Relaxed structures: Bi(0001) on YAlO3(010) (orthorhombic perovskite structure)

The metal film is strained to fit the substrate, and the learned potential PET-MAD placed it. DFT then relaxed the substrate's upper half and the film's two nearest planes, with the rest of the film rigid.

The interface (32 Al, 36 Bi, 96 O and 32 Y atoms), relaxed in r2SCAN+rVV10:
196
Lattice="5.1685 5.3105 0 -10.337 10.6209 0 0 0 37.7531" pbc="T T F"
O -2.558 5.991 5.5
O 2.611 5.991 5.5
O -7.726 11.301 5.5
O -2.557 11.301 5.5
Al -2.308 7.611 5.73
Al 2.861 7.611 5.73
Al -7.476 12.922 5.73
Al -2.308 12.922 5.73
O -0.906 3.211 5.828
O -6.074 8.521 5.828
O -0.906 8.521 5.828
O -6.074 13.832 5.828
O 2.119 2.796 7.29
O -3.049 8.107 7.29
O 2.119 8.107 7.29
O -3.049 13.417 7.29
Y -2.554 5.021 7.372
Y 2.614 5.021 7.372
Y -7.723 10.331 7.372
Y -2.554 10.331 7.372
O -4.74 5.485 7.537
O 0.429 5.485 7.537
O -9.908 10.795 7.537
O -4.74 10.795 7.537
Y 0.009 2.385 7.584
Y -5.159 7.695 7.584
Y 0.01 7.695 7.584
Y -5.159 13.006 7.584
O -1.103 3.738 9.005
O -1.581 6.417 8.958
O 3.587 6.417 8.958
O -6.272 9.049 9.005
O -1.104 9.049 9.005
O -6.75 11.727 8.958
O -1.581 11.727 8.958
O -6.272 14.359 9.005
Al -0.015 5.301 9.292
Al 5.154 5.302 9.292
Al -5.183 10.612 9.292
Al -0.015 10.612 9.292
Al -2.574 2.661 9.37
Al -7.742 7.971 9.37
Al -2.574 7.971 9.37
Al -7.742 13.282 9.37
O -3.675 4.165 9.636
O 1.494 4.165 9.636
O -8.843 9.476 9.636
O -3.675 9.476 9.636
O 1.072 1.573 9.689
O -4.096 6.883 9.689
O 1.072 6.883 9.689
O -4.096 12.194 9.689
Y -2.66 5.581 11.145
Y 2.508 5.581 11.145
Y -7.829 10.891 11.145
Y -2.66 10.891 11.145
O -2.142 2.537 11.182
Y 0.062 2.936 11.189
O -0.437 5.204 11.152
O 4.732 5.204 11.152
O -7.311 7.848 11.182
O -2.142 7.848 11.182
Y -5.107 8.246 11.189
Y 0.062 8.246 11.189
O -5.605 10.515 11.152
O -0.437 10.515 11.152
O -7.311 13.158 11.182
Y -5.107 13.556 11.189
O 1.067 1.557 12.687
O -3.651 4.212 12.687
O 1.517 4.212 12.687
O -4.102 6.868 12.687
O 1.067 6.868 12.687
O -8.82 9.523 12.687
O -3.651 9.523 12.687
O -4.102 12.178 12.687
Al 0 0 13.011
Al -2.584 2.655 13.011
Al 2.584 2.655 13.011
Al -5.168 5.311 13.011
Al 0 5.311 13.011
Al -7.753 7.966 13.011
Al -2.584 7.966 13.011
Al -5.168 10.621 13.011
O -1.062 3.758 13.328
O -1.516 6.416 13.327
O 3.654 6.406 13.327
O -6.234 9.064 13.336
O -1.071 9.064 13.341
O -6.683 11.713 13.337
O -1.518 11.718 13.329
O -6.233 14.37 13.326
Y -2.517 5.036 14.813
O -4.738 5.413 14.834
O 0.458 5.439 14.833
O 2.162 8.086 14.85
Y -2.51 10.344 14.844
O -4.703 10.735 14.824
Y -5.222 13.012 14.85
Y -0.067 2.366 14.864
O 2.151 2.746 14.868
Y 2.657 5.018 14.851
Y -5.261 7.685 14.866
Y -0.052 7.704 14.867
O -3.051 8.092 14.88
Y -7.709 10.353 14.864
O -9.91 10.714 14.851
O -3.001 13.384 14.884
O -1.081 3.822 16.326
O -1.499 6.424 16.298
O 3.648 6.408 16.32
O -6.654 11.686 16.347
O -1.514 11.681 16.348
O -6.236 14.371 16.341
O -6.232 9.107 16.373
O -1.113 9.096 16.402
Al 0.018 5.312 16.64
Al -5.153 10.606 16.591
Al -0.013 10.613 16.644
Al -2.547 2.666 16.708
Al 5.115 5.298 16.699
Al -2.632 7.963 16.729
Al -7.721 13.257 16.731
Al -7.716 7.962 16.757
O 1.026 1.537 17.029
O -3.737 4.18 16.994
O 1.525 4.242 17.041
O 1.054 6.875 17.012
O -4.174 6.835 17.054
O -8.869 9.518 17.083
O -3.712 9.553 17.114
O -4.133 12.129 17.058
Y -2.596 5.497 18.374
O -2.025 2.59 18.473
O -2.195 7.723 18.496
O -7.204 7.774 18.48
Y -0.081 8.165 18.496
O -7.275 13.045 18.498
Y -5.131 13.493 18.541
Y 0.183 2.985 18.576
O 4.519 5.143 18.607
O -0.463 5.262 18.578
Y 2.406 5.763 18.6
Y -7.957 10.916 18.627
Y -2.651 10.958 18.634
Y -5.068 8.289 18.678
O -0.435 10.406 18.859
O -5.912 10.42 19.036
O 0.872 1.514 20.045
O -4.102 12.181 20.031
O 1.367 4.313 20.07
O 0.837 7.057 20.091
O -3.732 9.55 20.122
O -9.197 9.469 20.156
Al -0.062 0.091 20.301
Al 0.145 5.51 20.278
O -3.189 5.156 20.351
Al -4.843 5.515 20.435
Al -4.946 10.745 20.501
O -5.22 7.186 20.655
Bi -8.07 12.764 21.953
Bi -3.401 13.396 21.972
Bi 3.304 6.065 22.344
Bi -4.443 8.291 22.423
Bi -1.047 4.946 22.648
Bi -0.342 9.402 22.694
Bi -5.49 11.45 23.215
Bi -9.549 10.67 23.683
Bi -2.978 3.236 24.125
Bi 1.59 4.23 24.069
Bi -6.398 6.641 24.09
Bi -2.001 7.372 24.143
Bi -0.334 2.05 26.307
Bi -3.78 5.591 26.307
Bi 0.527 6.476 26.307
Bi -7.226 9.131 26.307
Bi -2.919 10.016 26.307
Bi -6.364 13.556 26.307
Bi -1.196 4.705 27.92
Bi 3.111 5.59 27.92
Bi -4.642 8.246 27.92
Bi -0.335 9.131 27.92
Bi -8.087 11.786 27.92
Bi -3.78 12.671 27.92
Bi 1.388 3.82 30.318
Bi -2.057 7.361 30.318
Bi 2.25 8.246 30.318
Bi -5.503 10.901 30.318
Bi -1.196 11.786 30.318
Bi -4.641 15.326 30.318
Bi -0.334 2.05 31.931
Bi -3.78 5.591 31.931
Bi 0.527 6.476 31.931
Bi -7.226 9.131 31.931
Bi -2.919 10.016 31.931
Bi -6.364 13.556 31.931

The substrate's slab alone (32 Al, 96 O and 32 Y atoms), relaxed in r2SCAN+rVV10:
160
Lattice="5.1685 5.3105 0 -10.337 10.6209 0 0 0 37.7531" pbc="T T F"
O -2.558 5.991 5.5
O 2.611 5.991 5.5
O -7.726 11.301 5.5
O -2.557 11.301 5.5
Al -2.308 7.611 5.73
Al 2.861 7.611 5.73
Al -7.476 12.922 5.73
Al -2.308 12.922 5.73
O -0.906 3.211 5.828
O -6.074 8.521 5.828
O -0.906 8.521 5.828
O -6.074 13.832 5.828
O 2.119 2.796 7.29
O -3.049 8.107 7.29
O 2.119 8.107 7.29
O -3.049 13.417 7.29
Y -2.554 5.021 7.372
Y 2.614 5.021 7.372
Y -7.723 10.331 7.372
Y -2.554 10.331 7.372
O -4.74 5.485 7.537
O 0.429 5.485 7.537
O -9.908 10.795 7.537
O -4.74 10.795 7.537
Y 0.009 2.385 7.584
Y -5.159 7.695 7.584
Y 0.01 7.695 7.584
Y -5.159 13.006 7.584
O -1.103 3.738 9.005
O -1.581 6.417 8.958
O 3.587 6.417 8.958
O -6.272 9.049 9.005
O -1.104 9.049 9.005
O -6.75 11.727 8.958
O -1.581 11.727 8.958
O -6.272 14.359 9.005
Al -0.015 5.301 9.292
Al 5.154 5.302 9.292
Al -5.183 10.612 9.292
Al -0.015 10.612 9.292
Al -2.574 2.661 9.37
Al -7.742 7.971 9.37
Al -2.574 7.971 9.37
Al -7.742 13.282 9.37
O -3.675 4.165 9.636
O 1.494 4.165 9.636
O -8.843 9.476 9.636
O -3.675 9.476 9.636
O 1.072 1.573 9.689
O -4.096 6.883 9.689
O 1.072 6.883 9.689
O -4.096 12.194 9.689
Y -2.66 5.581 11.145
Y 2.508 5.581 11.145
Y -7.829 10.891 11.145
Y -2.66 10.891 11.145
O -2.142 2.537 11.182
Y 0.062 2.936 11.189
O -0.437 5.204 11.152
O 4.732 5.204 11.152
O -7.311 7.848 11.182
O -2.142 7.848 11.182
Y -5.107 8.246 11.189
Y 0.062 8.246 11.189
O -5.605 10.515 11.152
O -0.437 10.515 11.152
O -7.311 13.158 11.182
Y -5.107 13.556 11.189
O 1.067 1.557 12.687
O -3.651 4.212 12.687
O 1.517 4.212 12.687
O -4.102 6.868 12.687
O 1.067 6.868 12.687
O -8.82 9.523 12.687
O -3.651 9.523 12.687
O -4.102 12.178 12.687
Al 0 0 13.011
Al -2.584 2.655 13.011
Al 2.584 2.655 13.011
Al -5.168 5.311 13.011
Al 0 5.311 13.011
Al -7.753 7.966 13.011
Al -2.584 7.966 13.011
Al -5.168 10.621 13.011
O -1.063 3.758 13.335
O -1.51 6.417 13.329
O 3.657 6.407 13.335
O -6.236 9.07 13.334
O -6.684 11.722 13.337
O -1.515 11.72 13.334
O -6.237 14.373 13.349
O -1.07 9.066 13.351
Y -2.494 5.028 14.813
O -4.712 5.421 14.806
O 0.444 5.44 14.841
Y -7.679 10.343 14.845
Y -2.548 10.347 14.838
O -4.732 10.745 14.849
Y -0.085 2.374 14.881
O 2.128 2.762 14.881
Y 2.644 5.027 14.85
Y -5.267 7.705 14.872
Y -0.055 7.699 14.874
O -3.041 8.081 14.868
O 2.169 8.061 14.854
O -9.898 10.729 14.851
Y -5.232 13.007 14.888
O -3.006 13.369 14.878
O -1.095 3.827 16.34
O -1.505 6.432 16.326
O -1.494 11.669 16.33
O 3.644 6.38 16.362
O -6.267 9.129 16.355
O -1.101 9.112 16.435
O -6.671 11.72 16.352
O -6.261 14.398 16.397
Al -5.131 5.293 16.56
Al -2.57 2.673 16.722
Al 2.548 2.66 16.74
Al 0.015 5.307 16.662
Al -2.653 7.958 16.71
Al -5.142 10.609 16.691
Al -5.176 15.919 16.665
Al -7.734 7.967 16.759
O -3.72 4.191 16.948
O 1.506 4.256 17.047
O -4.194 6.829 17.044
O 1.039 6.868 17.043
O -8.878 9.511 17.039
O -3.658 9.553 17.03
O 0.976 1.54 17.089
O -4.122 12.161 17.097
Y -2.625 5.475 18.386
Y -7.754 10.841 18.433
O -2.1 2.579 18.477
Y 2.55 5.701 18.516
O -7.184 7.76 18.477
O -2.302 7.761 18.494
Y -0.148 8.149 18.531
Y -2.415 10.899 18.477
O -7.407 13.071 18.512
O -0.49 5.279 18.621
Y -5.231 13.521 18.599
O -5.644 10.485 18.697
Y 0.175 3.007 18.757
O 4.624 5.099 18.777
Y -4.948 8.276 18.777
O -0.301 10.34 18.974
O 1.445 4.622 20.124
O -3.541 9.995 20.106
O -8.641 10.065 20.198
Al -4.886 10.986 20.233
Al 0.261 0.296 20.292
Al 0.129 5.673 20.258
O -3.082 5.134 20.414
Al -4.671 5.679 20.449
O 0.169 7.319 20.445
O -0.026 1.906 20.544
O -5.12 12.598 20.498
O -5.161 7.259 20.609

The strained film alone (36 Bi atoms), relaxed in r2SCAN+rVV10:
36
Lattice="5.1685 5.3105 0 -10.337 10.6209 0 0 0 37.7531" pbc="T T F"
Bi -1.067 5.051 22.335
Bi 3.26 5.94 22.325
Bi -4.499 8.558 22.323
Bi -0.2 9.461 22.344
Bi -7.949 12.139 22.312
Bi -3.621 13.008 22.31
Bi -2.858 3.2 23.908
Bi 1.453 4.098 23.893
Bi -6.318 6.73 23.899
Bi -2.001 7.605 23.912
Bi -9.737 10.276 23.886
Bi -5.436 11.158 23.866
Bi -0.334 2.05 26.307
Bi -3.78 5.591 26.307
Bi 0.527 6.476 26.307
Bi -7.226 9.131 26.307
Bi -2.919 10.016 26.307
Bi -6.364 13.556 26.307
Bi -1.196 4.705 27.92
Bi 3.111 5.59 27.92
Bi -4.642 8.246 27.92
Bi -0.335 9.131 27.92
Bi -8.087 11.786 27.92
Bi -3.78 12.671 27.92
Bi 1.388 3.82 30.318
Bi -2.057 7.361 30.318
Bi 2.25 8.246 30.318
Bi -5.503 10.901 30.318
Bi -1.196 11.786 30.318
Bi -4.641 15.326 30.318
Bi -0.334 2.05 31.931
Bi -3.78 5.591 31.931
Bi 0.527 6.476 31.931
Bi -7.226 9.131 31.931
Bi -2.919 10.016 31.931
Bi -6.364 13.556 31.931

The substrate's slab alone (32 Al, 96 O and 32 Y atoms), relaxed in r2SCAN+rVV10:
160
Lattice="5.1685 5.3105 0 -10.337 10.6209 0 0 0 37.7531" pbc="T T F"
O -2.558 5.991 5.5
O 2.611 5.991 5.5
O -7.726 11.301 5.5
O -2.557 11.301 5.5
Al -2.308 7.611 5.73
Al 2.861 7.611 5.73
Al -7.476 12.922 5.73
Al -2.308 12.922 5.73
O -0.906 3.211 5.828
O -6.074 8.521 5.828
O -0.906 8.521 5.828
O -6.074 13.832 5.828
O 2.119 2.796 7.29
O -3.049 8.107 7.29
O 2.119 8.107 7.29
O -3.049 13.417 7.29
Y -2.554 5.021 7.372
Y 2.614 5.021 7.372
Y -7.723 10.331 7.372
Y -2.554 10.331 7.372
O -4.74 5.485 7.537
O 0.429 5.485 7.537
O -9.908 10.795 7.537
O -4.74 10.795 7.537
Y 0.009 2.385 7.584
Y -5.159 7.695 7.584
Y 0.01 7.695 7.584
Y -5.159 13.006 7.584
O -1.103 3.738 9.005
O -1.581 6.417 8.958
O 3.587 6.417 8.958
O -6.272 9.049 9.005
O -1.104 9.049 9.005
O -6.75 11.727 8.958
O -1.581 11.727 8.958
O -6.272 14.359 9.005
Al -0.015 5.301 9.292
Al 5.154 5.302 9.292
Al -5.183 10.612 9.292
Al -0.015 10.612 9.292
Al -2.574 2.661 9.37
Al -7.742 7.971 9.37
Al -2.574 7.971 9.37
Al -7.742 13.282 9.37
O -3.675 4.165 9.636
O 1.494 4.165 9.636
O -8.843 9.476 9.636
O -3.675 9.476 9.636
O 1.072 1.573 9.689
O -4.096 6.883 9.689
O 1.072 6.883 9.689
O -4.096 12.194 9.689
Y -2.66 5.581 11.145
Y 2.508 5.581 11.145
Y -7.829 10.891 11.145
Y -2.66 10.891 11.145
O -2.142 2.537 11.182
Y 0.062 2.936 11.189
O -0.437 5.204 11.152
O 4.732 5.204 11.152
O -7.311 7.848 11.182
O -2.142 7.848 11.182
Y -5.107 8.246 11.189
Y 0.062 8.246 11.189
O -5.605 10.515 11.152
O -0.437 10.515 11.152
O -7.311 13.158 11.182
Y -5.107 13.556 11.189
O 1.067 1.557 12.687
O -3.651 4.212 12.687
O 1.517 4.212 12.687
O -4.102 6.868 12.687
O 1.067 6.868 12.687
O -8.82 9.523 12.687
O -3.651 9.523 12.687
O -4.102 12.178 12.687
Al 0 0 13.011
Al -2.584 2.655 13.011
Al 2.584 2.655 13.011
Al -5.168 5.311 13.011
Al 0 5.311 13.011
Al -7.753 7.966 13.011
Al -2.584 7.966 13.011
Al -5.168 10.621 13.011
O -1.067 3.753 13.334
O -1.517 6.409 13.334
O 3.651 6.409 13.334
O -6.235 9.064 13.334
O -1.067 9.064 13.334
O -6.686 11.719 13.334
O -1.517 11.719 13.334
O -6.235 14.374 13.334
Y -2.523 5.028 14.83
Y 2.646 5.028 14.83
O -4.726 5.427 14.837
O 0.442 5.427 14.837
Y -7.691 10.339 14.83
Y -2.523 10.339 14.83
O -9.895 10.737 14.837
O -4.726 10.737 14.837
Y -0.076 2.383 14.874
O 2.147 2.76 14.868
Y -5.244 7.694 14.874
Y -0.076 7.694 14.874
O -3.021 8.07 14.868
O 2.147 8.07 14.868
Y -5.244 13.004 14.874
O -3.021 13.381 14.868
O -1.513 6.39 16.329
O 3.656 6.39 16.329
O -6.681 11.701 16.329
O -1.513 11.701 16.329
O -1.091 3.798 16.382
O -6.259 9.108 16.382
O -1.091 9.108 16.382
O -6.259 14.419 16.382
Al -5.159 5.302 16.648
Al 0.01 5.302 16.648
Al -10.327 10.612 16.648
Al -5.158 10.612 16.648
Al 2.57 2.661 16.726
Al -2.598 7.972 16.726
Al 2.57 7.972 16.726
Al -2.598 13.282 16.726
O -3.688 4.224 17.013
O 1.48 4.224 17.013
O -8.857 9.535 17.013
O -3.688 9.535 17.013
O 1.003 1.546 17.061
O -4.165 6.856 17.061
O 1.003 6.856 17.061
O -4.165 12.167 17.061
Y -2.576 5.576 18.434
Y 2.593 5.576 18.434
Y -7.744 10.886 18.434
Y -2.576 10.887 18.434
O -2.155 2.477 18.48
O -7.323 7.787 18.48
O -2.155 7.787 18.48
O -7.323 13.098 18.48
Y 0.033 2.94 18.647
Y -5.136 8.251 18.647
Y 0.033 8.251 18.647
Y -5.136 13.561 18.647
O -0.466 5.165 18.727
O 4.702 5.165 18.727
O -5.635 10.476 18.727
O -0.466 10.476 18.727
O -3.494 4.742 20.184
O 1.675 4.742 20.184
O -8.662 10.053 20.184
O -3.494 10.053 20.184
Al 0.276 0.347 20.286
Al -4.892 5.657 20.286
Al 0.276 5.657 20.286
Al -4.892 10.967 20.286
O 0.031 1.967 20.517
O -5.137 7.277 20.517
O 0.031 7.277 20.517
O -5.138 12.588 20.517

The strained film alone (36 Bi atoms), relaxed in r2SCAN+rVV10:
36
Lattice="5.1685 5.3105 0 -10.337 10.6209 0 0 0 37.7531" pbc="T T F"
Bi -1.042 4.887 22.628
Bi 3.265 5.772 22.628
Bi -4.488 8.427 22.628
Bi -0.181 9.312 22.628
Bi -7.934 11.968 22.628
Bi -3.627 12.853 22.628
Bi -2.846 3.041 24.197
Bi 1.461 3.926 24.197
Bi -6.292 6.581 24.197
Bi -1.985 7.466 24.197
Bi -9.737 10.122 24.197
Bi -5.43 11.007 24.197
Bi -0.358 1.823 26.654
Bi -3.804 5.363 26.654
Bi 0.503 6.248 26.654
Bi -7.249 8.903 26.654
Bi -2.942 9.788 26.654
Bi -6.388 13.329 26.654
Bi -1.219 4.478 28.267
Bi 3.088 5.363 28.267
Bi -4.665 8.018 28.267
Bi -0.358 8.903 28.267
Bi -8.111 11.558 28.267
Bi -3.804 12.444 28.267
Bi 1.365 3.593 30.665
Bi -2.081 7.133 30.665
Bi 2.226 8.018 30.665
Bi -5.527 10.673 30.665
Bi -1.219 11.558 30.665
Bi -4.665 15.099 30.665
Bi -0.358 1.823 32.278
Bi -3.804 5.363 32.278
Bi 0.503 6.248 32.278
Bi -7.249 8.903 32.278
Bi -2.942 9.788 32.278
Bi -6.388 13.329 32.278
